Relaxed point defects in Ta2W2O11 (R-3m)

Each is one defect in a periodic cell, named by the atoms that it adds and removes. Nearby atoms may have rearranged, and its site needn't be the most stable one. Unless it was free, the lattice is the bulk crystal's, which may come from another functional.

Mn in place of one Ta atom (MnO44Ta7W8, charge +2, atomic moments summing to 2 μB), loosely relaxed in r2SCAN+rVV10:
60
Lattice="-5.644 -3.2586 8.3274 0 6.5172 8.3274 -5.644 3.2586 -8.3274" pbc="T T T"
O -6.919 2.518 -6.3
O -4.31 2.482 -6.197
O -5.642 4.791 -6.213
Mn -5.658 3.246 -5.144
O -5.684 1.719 -4.11
O -6.999 3.985 -4.118
O -4.342 4.035 -4.147
O -2.93 3.279 -1.968
O -9.928 0.79 -1.934
O -7.005 0.797 -1.91
O -1.375 0.802 -1.95
O -8.448 3.306 -1.911
O -4.232 5.636 -1.92
O -7.139 5.706 -1.857
O -5.635 8.204 -1.925
W -8.479 1.62 -1.281
W -2.84 1.601 -1.288
W -5.665 6.53 -1.273
O -5.634 3.269 -0.5
O -8.491 1.616 0.45
O -2.78 1.627 0.443
O -5.639 6.559 0.46
W -5.641 3.263 1.229
O -5.641 1.57 1.841
O -7.111 4.099 1.845
O -4.187 4.106 1.848
Ta -5.631 0.013 3.113
Ta -8.458 4.893 3.105
Ta -2.798 4.898 3.113
O -7.095 0.81 4.139
O -8.515 3.218 4.129
O -2.774 3.23 4.108
O -4.232 5.752 4.114
O -4.258 0.836 4.154
O -7.054 5.658 4.154
Ta -2.803 1.612 5.126
Ta -5.656 6.525 5.126
Ta -8.405 1.668 5.233
O -4.169 2.413 6.415
O -5.646 4.947 6.415
O -7.111 2.401 6.473
O -4.29 7.237 6.486
W -5.605 3.273 7.046
O -5.635 -0.211 7.937
O -8.649 5.004 7.946
O -2.648 4.985 7.936
O -5.561 3.297 8.763
W -5.643 -0.106 9.664
W -8.549 4.945 9.673
W -2.71 4.954 9.665
O -7.093 0.836 10.175
O -4.191 0.819 10.197
O -8.455 3.221 10.19
O -2.785 3.24 10.223
O -7.022 5.745 10.197
O -4.229 5.755 10.213
O -4.23 2.445 12.448
O -5.636 4.889 12.442
O -7.05 2.436 12.459
Ta -5.653 3.253 13.464

Mn in place of one Ta atom (MnO44Ta7W8, atomic moments summing to 3.7 μB), loosely relaxed in r2SCAN+rVV10:
60
Lattice="-5.644 -3.2586 8.3274 0 6.5172 8.3274 -5.644 3.2586 -8.3274" pbc="T T T"
O -6.968 2.495 -6.245
O -4.327 2.487 -6.242
O -5.655 4.788 -6.239
Mn -5.637 3.263 -5.129
O -5.643 1.717 -4.123
O -6.978 4.029 -4.122
O -4.306 4.031 -4.137
O -9.922 0.788 -1.911
O -7.006 0.799 -1.884
O -4.271 0.776 -1.876
O -1.357 0.78 -1.914
O -8.455 3.308 -1.884
O -2.818 3.307 -1.876
O -7.107 5.688 -1.876
O -4.187 5.679 -1.875
O -5.646 8.208 -1.916
W -8.481 1.62 -1.259
W -2.804 1.621 -1.265
W -5.641 6.535 -1.265
O -5.655 3.253 -0.488
O -8.493 1.613 0.473
O -2.796 1.626 0.467
O -5.633 6.541 0.467
W -5.645 3.259 1.242
O -5.636 1.575 1.858
O -7.101 4.108 1.856
O -4.18 4.105 1.852
Ta -2.81 4.895 3.121
Ta -5.64 0.007 3.16
Ta -8.458 4.887 3.161
O -7.078 0.796 4.128
O -4.205 0.803 4.141
O -8.494 3.248 4.128
O -2.79 3.245 4.124
O -7.05 5.732 4.141
O -4.228 5.736 4.125
Ta -8.547 1.582 5.096
Ta -2.774 1.601 5.134
Ta -5.644 6.573 5.134
O -7.111 2.411 6.371
O -4.177 2.405 6.381
O -5.651 4.953 6.379
W -5.653 3.252 6.976
O -5.622 -0.235 7.934
O -8.658 5.022 7.934
O -2.631 4.998 7.944
O -5.666 3.244 8.703
W -5.633 -0.102 9.662
W -8.55 4.95 9.661
W -2.736 4.938 9.672
O -7.095 0.816 10.193
O -4.191 0.825 10.185
O -8.486 3.226 10.196
O -2.806 3.216 10.2
O -7.025 5.735 10.185
O -4.263 5.738 10.198
O -7.056 2.443 12.452
O -4.233 2.445 12.465
O -5.643 4.887 12.465
Ta -5.646 3.257 13.452

Mn in place of one Ta atom (MnO44Ta7W8, charge -2, atomic moments summing to 3.8 μB), loosely relaxed in r2SCAN+rVV10:
60
Lattice="-5.644 -3.2586 8.3274 0 6.5172 8.3274 -5.644 3.2586 -8.3274" pbc="T T T"
Mn -5.687 3.233 -5.212
O -5.69 1.676 -4.188
O -7.035 4.009 -4.189
O -9.92 0.79 -1.877
O -7.004 0.795 -1.869
O -4.265 0.86 -1.923
O -8.455 3.313 -1.868
O -7.03 5.65 -1.925
O -1.36 0.77 -1.835
O -2.753 3.35 -1.801
O -4.119 5.718 -1.803
O -5.658 8.212 -1.837
W -8.458 1.633 -1.252
W -2.812 1.654 -1.243
W -5.617 6.513 -1.244
O -5.654 3.254 -0.472
O -8.44 1.645 0.483
O -2.894 1.643 0.488
O -5.67 6.449 0.487
W -5.646 3.259 1.262
O -5.648 1.582 1.886
O -7.101 4.095 1.883
O -4.183 4.103 1.87
O -7.09 -0.742 1.951
O -0.068 1.521 1.961
O -9.831 4.008 1.953
O -4.363 8.959 1.965
Ta -5.638 -0.003 3.189
Ta -8.465 4.894 3.189
Ta -2.812 4.893 3.16
O -4.181 0.772 4.123
O -2.785 3.255 4.122
O -4.217 5.733 4.124
O -7.065 5.766 4.124
O -5.658 -1.637 4.191
O -6.977 0.848 4.219
O -9.793 0.865 4.201
O -8.397 3.309 4.218
O -9.891 5.695 4.191
O -1.409 5.704 4.177
Ta -8.481 1.62 5.147
Ta -2.723 1.577 5.074
Ta -5.639 6.627 5.075
O -4.135 2.404 6.363
O -5.628 4.989 6.365
O -7.018 2.464 6.512
W -5.54 3.316 7.019
O -2.94 4.816 7.766
O -5.596 -0.157 7.914
O -8.585 5.008 7.915
O -5.48 3.345 8.761
W -2.943 4.817 9.513
W -5.648 -0.089 9.649
W -8.548 4.93 9.65
O -1.51 5.649 10.057
O -7.092 0.855 10.187
O -2.875 3.127 10.173
O -8.452 3.207 10.185
O -4.376 5.72 10.172
Ta -5.648 3.256 13.509

Mn in place of one Ta atom (MnO44Ta7W8, charge -4, atomic moments summing to 1.8 μB), loosely relaxed in r2SCAN+rVV10:
60
Lattice="-5.644 -3.2586 8.3274 0 6.5172 8.3274 -5.644 3.2586 -8.3274" pbc="T T T"
O -6.993 2.481 -6.296
O -4.275 2.462 -6.256
O -5.65 4.842 -6.256
Mn -5.647 3.257 -5.168
O -5.63 1.676 -4.154
O -7.007 4.061 -4.154
O -4.277 4.048 -4.14
O -9.94 0.777 -1.865
O -7.029 0.793 -1.881
O -1.371 0.797 -1.899
O -8.47 3.288 -1.883
O -2.815 3.276 -1.879
O -4.21 5.698 -1.874
O -5.638 8.188 -1.9
O -4.298 0.775 -1.837
O -7.117 5.664 -1.838
W -8.48 1.619 -1.244
W -2.828 1.609 -1.232
W -5.662 6.52 -1.231
O -5.67 3.244 -0.513
O -8.438 1.644 0.497
O -2.832 1.654 0.511
O -5.627 6.495 0.512
W -5.631 3.269 1.227
O -4.166 4.114 1.833
O -5.649 1.602 1.874
O -7.086 4.088 1.867
Ta -2.807 4.896 3.143
Ta -5.642 0.001 3.166
Ta -8.465 4.891 3.166
O -7.067 0.799 4.135
O -4.21 0.8 4.127
O -8.486 3.255 4.133
O -2.791 3.265 4.136
O -7.054 5.728 4.125
O -4.211 5.726 4.137
Ta -8.567 1.571 5.088
Ta -2.721 1.584 5.074
Ta -5.632 6.627 5.074
O -7.124 2.402 6.425
O -4.195 2.412 6.383
O -5.653 4.931 6.379
W -5.653 3.25 6.995
O -5.647 -0.246 7.898
O -8.68 5.01 7.899
O -2.628 5.001 7.882
O -5.638 3.26 8.737
W -5.626 -0.085 9.639
W -8.53 4.947 9.64
W -2.741 4.936 9.629
O -7.089 0.822 10.203
O -4.163 0.843 10.164
O -8.477 3.228 10.206
O -2.829 3.222 10.198
O -4.27 5.718 10.196
O -6.996 5.753 10.164
O -7.044 2.449 12.469
O -4.231 2.446 12.488
O -5.642 4.888 12.486
Ta -5.647 3.257 13.481

Mn in place of one Ta atom (MnO44Ta7W8, charge -3, atomic moments summing to 4.8 μB), loosely relaxed in r2SCAN+rVV10:
60
Lattice="-5.644 -3.2586 8.3274 0 6.5172 8.3274 -5.644 3.2586 -8.3274" pbc="T T T"
Mn -5.644 3.258 -5.292
O -2.854 3.3 -1.881
O -4.208 5.652 -1.874
O -9.935 0.78 -1.81
O -7.016 0.782 -1.831
O -4.282 0.769 -1.824
O -1.363 0.785 -1.828
O -8.477 3.309 -1.825
O -7.116 5.687 -1.82
O -5.641 8.207 -1.818
W -8.459 1.633 -1.216
W -2.836 1.636 -1.237
W -5.64 6.503 -1.232
O -5.646 3.256 -0.465
O -8.393 1.668 0.515
O -2.885 1.693 0.494
O -5.616 6.429 0.499
W -5.638 3.264 1.272
O -5.624 1.59 1.899
O -7.086 4.112 1.89
O -4.185 4.104 1.884
Ta -5.637 -0.016 3.181
Ta -8.48 4.901 3.175
Ta -2.812 4.893 3.201
O -9.808 0.857 4.101
O -7.042 0.789 4.151
O -4.267 0.802 4.197
O -1.48 0.848 4.181
O -8.481 3.284 4.151
O -2.85 3.279 4.191
O -7.086 5.683 4.187
O -4.228 5.669 4.188
O -1.406 5.7 4.231
O -5.648 8.071 4.175
Ta -8.525 1.596 5.08
Ta -2.78 1.602 5.129
Ta -5.648 6.568 5.122
O -7.102 2.413 6.425
O -4.197 2.422 6.511
O -5.647 4.928 6.495
W -5.669 3.246 7.091
O -5.678 0.055 7.787
O -8.42 4.824 7.788
O -2.821 4.893 7.807
O -5.715 3.229 8.842
W -5.646 0.066 9.532
W -8.397 4.853 9.533
W -2.825 4.888 9.548
O -5.628 -1.597 10.043
O -9.829 5.699 10.042
O -1.377 5.718 10.052
O -7.125 0.849 10.239
O -4.154 0.886 10.177
O -8.463 3.185 10.248
O -2.791 3.198 10.216
O -6.946 5.741 10.178
O -4.265 5.767 10.223
O -4.249 2.45 12.527
O -5.644 4.87 12.528
Ta -5.639 3.26 13.534

Mn in place of one Ta atom (MnO44Ta7W8, charge -1, atomic moments summing to 2.8 μB), loosely relaxed in r2SCAN+rVV10:
60
Lattice="-5.644 -3.2586 8.3274 0 6.5172 8.3274 -5.644 3.2586 -8.3274" pbc="T T T"
O -6.986 2.51 -6.253
O -4.326 2.514 -6.259
O -5.653 4.816 -6.226
Mn -5.654 3.266 -5.113
O -5.65 1.706 -4.144
O -6.988 4.026 -4.123
O -4.314 4.027 -4.126
O -9.939 0.794 -1.915
O -7.03 0.79 -1.886
O -4.283 0.791 -1.878
O -1.373 0.788 -1.919
O -8.491 3.319 -1.875
O -2.826 3.319 -1.874
O -7.112 5.693 -1.881
O -4.197 5.688 -1.883
O -5.659 8.215 -1.912
W -8.488 1.632 -1.269
W -2.818 1.631 -1.269
W -5.652 6.538 -1.269
O -5.653 3.266 -0.498
O -8.483 1.628 0.465
O -2.819 1.627 0.465
O -5.652 6.53 0.465
W -5.656 3.269 1.233
O -7.115 4.118 1.839
O -4.196 4.113 1.847
O -5.649 1.586 1.85
Ta -5.653 0.006 3.145
Ta -8.472 4.893 3.149
Ta -2.833 4.893 3.147
O -7.088 0.796 4.121
O -4.212 0.796 4.115
O -8.51 3.246 4.11
O -2.795 3.248 4.113
O -7.065 5.728 4.124
O -4.235 5.72 4.139
Ta -8.553 1.589 5.089
Ta -2.751 1.59 5.088
Ta -5.65 6.612 5.093
O -7.123 2.421 6.348
O -4.189 2.415 6.344
O -5.666 4.965 6.372
W -5.653 3.265 6.95
O -5.655 -0.242 7.938
O -8.688 5 7.933
O -2.62 5.003 7.934
O -5.65 3.247 8.679
W -5.655 -0.089 9.666
W -2.743 4.95 9.663
W -8.568 4.952 9.663
O -7.107 0.848 10.176
O -4.202 0.847 10.178
O -8.491 3.235 10.204
O -2.815 3.231 10.198
O -7.031 5.742 10.176
O -4.28 5.744 10.172
O -7.059 2.447 12.46
O -4.241 2.448 12.467
O -5.651 4.889 12.455
Ta -5.652 3.264 13.453

Mn in place of one Ta atom (MnO44Ta7W8, charge +1, atomic moments summing to 1.2 μB), loosely relaxed in r2SCAN+rVV10:
60
Lattice="-5.644 -3.2586 8.3274 0 6.5172 8.3274 -5.644 3.2586 -8.3274" pbc="T T T"
O -4.363 2.529 -6.293
O -5.665 4.761 -6.256
O -6.987 2.494 -6.153
Mn -5.589 3.288 -5.144
O -5.611 1.739 -4.164
O -6.958 4.014 -4.126
O -4.281 4.05 -4.147
O -4.312 0.944 -2.041
O -6.991 5.592 -2.049
O -9.951 0.792 -1.935
O -7.039 0.8 -1.902
O -1.389 0.799 -1.95
O -8.512 3.332 -1.854
O -5.661 8.198 -1.937
W -8.509 1.628 -1.275
W -2.816 1.675 -1.318
W -5.613 6.52 -1.319
O -5.662 3.254 -0.5
O -2.853 1.589 0.409
O -5.706 6.512 0.408
O -8.539 1.579 0.455
W -5.647 3.274 1.228
O -7.105 4.125 1.844
O -4.179 4.129 1.814
O -5.631 1.591 1.862
Ta -5.654 -0.009 3.111
Ta -8.491 4.897 3.11
Ta -2.852 4.881 3.148
O -4.139 0.749 4.091
O -8.436 3.287 4.14
O -1.438 5.692 4.133
O -7.064 5.822 4.082
O -7.022 0.83 4.15
O -2.882 3.243 4.152
O -4.28 5.658 4.173
Ta -8.501 1.618 5.083
Ta -2.893 1.647 5.186
Ta -5.675 6.466 5.181
O -7.09 2.439 6.409
O -8.417 0.121 6.464
O -4.18 2.419 6.454
O -9.761 2.452 6.451
O -5.676 4.989 6.474
W -5.669 3.268 7.058
O -5.692 -0.198 7.944
O -8.652 4.946 7.937
O -2.615 5.011 7.941
O -5.707 3.237 8.777
W -5.663 -0.111 9.671
W -8.573 4.952 9.664
W -2.729 4.953 9.667
O -7.107 0.796 10.231
O -4.203 0.809 10.189
O -2.828 3.23 10.167
O -8.521 3.255 10.247
O -4.268 5.739 10.16
O -7.047 5.755 10.184
O -4.247 2.442 12.44
O -5.658 4.884 12.426
Ta -5.662 3.259 13.431
